Relaxed surfaces of BaNi2N2 (I4/mcm)

Miller indices refer to the conventional cell with roughly a = 6.2 Å, c = 8.5 Å. A slab's termination, or an adsorbate's site, needn't be the most stable one. Unless it was free, the lattice is the bulk crystal's, which may come from another functional.

A (001) slab (6 Ba, 12 N and 12 Ni atoms, net moment 7.4 μB), relaxed in r2SCAN:
30
Lattice="6.1555 0 0 0 6.1555 0 0 0 28.7519" pbc="T T F"
Ba 0 0 8.317
Ni 2.312 0.836 10.036
Ni 5.319 2.312 10.036
Ni 0.836 3.843 10.036
Ni 3.843 5.319 10.036
N 4.15 0.993 10.077
N 0.993 2.006 10.077
N 5.162 4.15 10.077
N 2.006 5.162 10.077
Ba 0 0 12.244
Ba 3.078 3.078 12.203
Ni 3.872 0.802 14.376
N 2.036 1.035 14.376
N 5.121 2.036 14.376
Ni 0.802 2.284 14.376
Ni 5.354 3.872 14.376
N 1.035 4.12 14.376
N 4.12 5.121 14.376
Ni 2.284 5.354 14.376
Ba 0 0 16.507
Ba 3.078 3.078 16.549
Ni 2.312 0.836 18.716
N 4.15 0.993 18.675
N 0.993 2.006 18.675
Ni 5.319 2.312 18.716
Ni 0.836 3.843 18.716
N 5.162 4.15 18.675
N 2.006 5.162 18.675
Ni 3.843 5.319 18.716
Ba 0 0 20.435

A (001) slab (6 Ba, 12 N and 12 Ni atoms, net moment 8.8 μB), relaxed in r2SCAN with the first 10 atoms held:
30
Lattice="6.1555 0 0 0 6.1555 0 0 0 26.5933" pbc="T T F"
Ba 0 0 12.217
Ba 3.078 3.078 12.217
Ni 2.278 0.8 14.376
N 4.116 1.038 14.376
N 1.038 2.04 14.376
Ni 5.356 2.278 14.376
Ni 0.8 3.877 14.376
N 5.118 4.116 14.376
N 2.04 5.118 14.376
Ni 3.877 5.356 14.376
Ba 0 0 8.216
Ba 3.078 3.078 8.216
Ni 3.857 0.78 10.015
N 2.025 1.053 9.996
N 5.103 2.025 9.996
Ni 0.78 2.298 10.015
Ni 5.376 3.857 10.015
N 1.053 4.13 9.996
N 4.13 5.103 9.996
Ni 2.298 5.376 10.015
Ba 0 0 16.631
Ba 3.078 3.078 16.631
N 2.068 1.009 18.575
N 5.146 2.068 18.575
N 1.009 4.087 18.575
N 4.087 5.146 18.575
Ni 3.895 0.817 18.721
Ni 0.817 2.261 18.721
Ni 5.339 3.895 18.721
Ni 2.261 5.339 18.721

A (101) slab (6 Ba, 12 N and 12 Ni atoms, net moment 5.1 μB), relaxed in r2SCAN:
30
Lattice="6.1555 0 0 3.0778 5.3021 0 0 0 29.5345" pbc="T T F"
N 5.187 4.744 8.237
Ni 6.865 4.757 8.238
Ba 6.343 1.608 8.415
N 8.313 4.191 8.909
Ni 3.948 3.915 9.089
Ni 2.275 3.045 10.349
N 4.096 2.811 10.529
Ba 6.126 5.259 11.13
N 7.176 2.312 11.345
Ni 5.347 2.142 11.556
Ni 0.792 1.306 12.9
N 5.108 1.152 13.108
Ba 3.074 3.504 13.522
N 2.016 0.591 13.957
Ni 3.866 0.43 14.135
Ni 5.367 4.757 15.4
N 7.217 4.595 15.577
Ba 6.159 1.682 16.012
N 4.126 4.034 16.427
Ni 2.286 3.881 16.634
Ni 3.886 3.045 17.979
N 2.057 2.875 18.19
Ba 6.185 5.23 18.405
N 5.138 2.376 19.005
Ni 6.958 2.141 19.185
Ni 5.286 1.272 20.446
N 0.92 0.995 20.625
Ba 2.89 3.578 21.119
Ni 2.368 0.429 21.297
N 4.046 0.442 21.298

A (213) slab (12 Ba, 24 N and 24 Ni atoms, net moment 9.3 μB), relaxed in r2SCAN with the first 24 atoms held:
60
Lattice="6.1306 0 0 3.0903 13.4128 0 0 0 27.2977" pbc="T T F"
Ni 1.595 0.734 11.401
Ni 2.398 4.052 11.44
Ni 3.882 8.626 11.879
Ni 4.685 11.944 11.918
Ba 7.751 10.927 12.157
N 4.685 10.237 12.319
N 3.643 4.334 12.643
N 5.727 13.282 12.666
N 4.685 7.379 12.99
Ba 1.62 6.689 13.152
Ni 4.685 5.671 13.39
Ni 5.488 8.99 13.43
Ni 3.882 0.151 13.868
Ni 4.685 3.469 13.907
Ba 1.62 2.452 14.146
N 4.685 1.762 14.308
N 6.734 9.272 14.632
N 5.727 4.807 14.655
N 7.776 12.317 14.979
Ba 4.71 11.627 15.141
Ni 5.488 0.515 15.419
Ni 7.776 10.609 15.38
Ni 6.973 5.089 15.858
Ni 7.776 8.407 15.897
N 3.799 0.825 7.805
Ba 1.174 1.141 8.225
Ni 4.432 2.359 8.155
Ni 7.022 12.597 8.226
N 5.528 3.403 8.915
N 7.456 10.99 8.907
Ba 4.819 10.053 9.02
N 6.456 8.029 9.298
Ni 7.734 9.281 9.457
Ni 8.754 12.019 9.566
Ba 4.712 5.964 9.94
Ni 6.883 3.756 9.955
Ni 1.635 7.096 10.051
N 2.906 8.415 10.415
N 1.499 5.366 10.467
N 3.715 12.832 10.609
N 1.611 2.455 10.943
Ba 4.608 1.696 11.164
Ba 4.762 7.445 16.133
N 1.629 6.686 16.355
N 2.616 9.722 16.689
N 1.741 3.774 16.831
N 0.334 0.726 16.883
Ni 1.605 2.045 17.246
Ni 2.488 5.385 17.342
Ba 4.658 3.177 17.357
Ni 3.707 10.534 17.732
Ni 4.727 13.272 17.84
N 2.915 1.112 18
Ba 7.642 12.501 18.278
N 3.843 5.737 18.383
N 5.005 11.564 18.39
Ni 4.938 6.782 19.143
Ba 2.066 8 19.072
Ni 5.439 9.957 19.072
N 5.572 8.316 19.493

A (114) slab (12 Ba, 24 N and 24 Ni atoms, net moment 7 μB), relaxed in r2SCAN with the first 22 atoms held:
60
Lattice="8.7052 0 0 4.3526 9.717 0 0 0 27.4033" pbc="T T F"
Ba 4.353 2.877 11.768
Ba 8.705 2.877 11.768
N 10.882 7.101 12.083
Ni 6.529 6.799 12.232
Ni 3.307 5.786 12.735
N 5.061 5.786 12.735
N 7.997 5.786 12.735
Ni 9.751 5.786 12.735
Ni 6.529 4.773 13.237
N 2.176 4.471 13.387
Ba 4.353 8.695 13.702
Ba 8.705 8.695 13.702
N 6.529 3.202 14.017
Ni 2.176 2.9 14.166
N 3.644 1.887 14.669
Ni 5.398 1.887 14.669
Ni 7.66 1.887 14.669
N 9.414 1.887 14.669
Ni 2.176 0.873 15.171
N 6.529 0.572 15.321
Ba 4.353 4.795 15.636
Ba 8.705 4.795 15.636
Ba 8.959 1.189 7.96
N 6.715 2.109 8.77
Ni 5.34 3.305 8.813
N 3.64 3.506 8.961
Ni 7.451 3.744 8.971
Ni 3.394 1.73 9.128
N 9.095 4.02 9.15
N 6.18 4.943 9.07
Ni 2.033 3.901 9.204
N 2.268 0.399 9.386
Ba 4.181 6.327 9.776
Ni 6.386 0.796 9.944
Ba 8.423 6.606 9.872
N 12.316 9.43 10.224
Ni 5.415 9.348 10.547
Ni 7.765 9.543 10.684
N 5.148 0.044 11.125
Ni 10.95 8.607 11.166
N 6.609 8.529 11.767
N 6.449 8.86 15.637
Ni 10.814 8.782 16.238
N 3.557 7.629 16.278
Ni 5.293 7.847 16.719
Ni 7.643 8.042 16.856
N 9.447 7.96 17.18
Ba 8.987 1.067 17.531
Ni 11.024 6.877 17.459
Ba 4.524 1.345 17.627
N 6.437 7.274 18.017
Ni 6.672 3.772 18.199
N 2.525 2.73 18.333
N 8.316 3.653 18.254
Ni 5.311 5.943 18.275
Ni 9.96 3.929 18.432
N 5.066 4.167 18.442
Ni 3.365 4.368 18.59
N 10.695 5.564 18.634
Ba 8.452 6.484 19.443
